Relaxed crystal structures

Ba2IrZn (R3m), relaxed in r2SCAN+rVV10:
{"group": "R3m", "cell": {"a": 4.428, "c": 25.463}, "sites": [["Ba", "3a", 0, 0, 0], ["Ba", "3a", 0, 0, 0.1626], ["Ir", "3a", 0, 0, 0.4145], ["Zn", "3a", 0, 0, 0.748]]}

LiBa2Rh (R3m), relaxed in r2SCAN+rVV10:
{"group": "R3m", "cell": {"a": 4.464, "c": 24.458}, "sites": [["Li", "3a", 0, 0, 0], ["Ba", "3a", 0, 0, 0.2508], ["Ba", "3a", 0, 0, 0.4161], ["Rh", "3a", 0, 0, 0.6666]]}

LiBa2Pd (R3m), relaxed in r2SCAN+rVV10:
{"group": "R3m", "cell": {"a": 4.577, "c": 24.505}, "sites": [["Li", "3a", 0, 0, 0], ["Ba", "3a", 0, 0, 0.2456], ["Ba", "3a", 0, 0, 0.4208], ["Pd", "3a", 0, 0, 0.6641]]}

Ba2IrGe (R3m), relaxed in r2SCAN+rVV10:
{"group": "R3m", "cell": {"a": 4.348, "c": 26.735}, "sites": [["Ba", "3a", 0, 0, 0], ["Ba", "3a", 0, 0, 0.1625], ["Ir", "3a", 0, 0, 0.4145], ["Ge", "3a", 0, 0, 0.7479]]}

Ba2IrGa (R3m), relaxed in r2SCAN+rVV10:
{"group": "R3m", "cell": {"a": 4.383, "c": 26.139}, "sites": [["Ba", "3a", 0, 0, 0], ["Ba", "3a", 0, 0, 0.1659], ["Ir", "3a", 0, 0, 0.4161], ["Ga", "3a", 0, 0, 0.7497]]}

LiBa2Ir (R3m), relaxed in r2SCAN+rVV10:
{"group": "R3m", "cell": {"a": 4.444, "c": 24.287}, "sites": [["Li", "3a", 0, 0, 0], ["Ba", "3a", 0, 0, 0.2519], ["Ba", "3a", 0, 0, 0.4149], ["Ir", "3a", 0, 0, 0.6666]]}
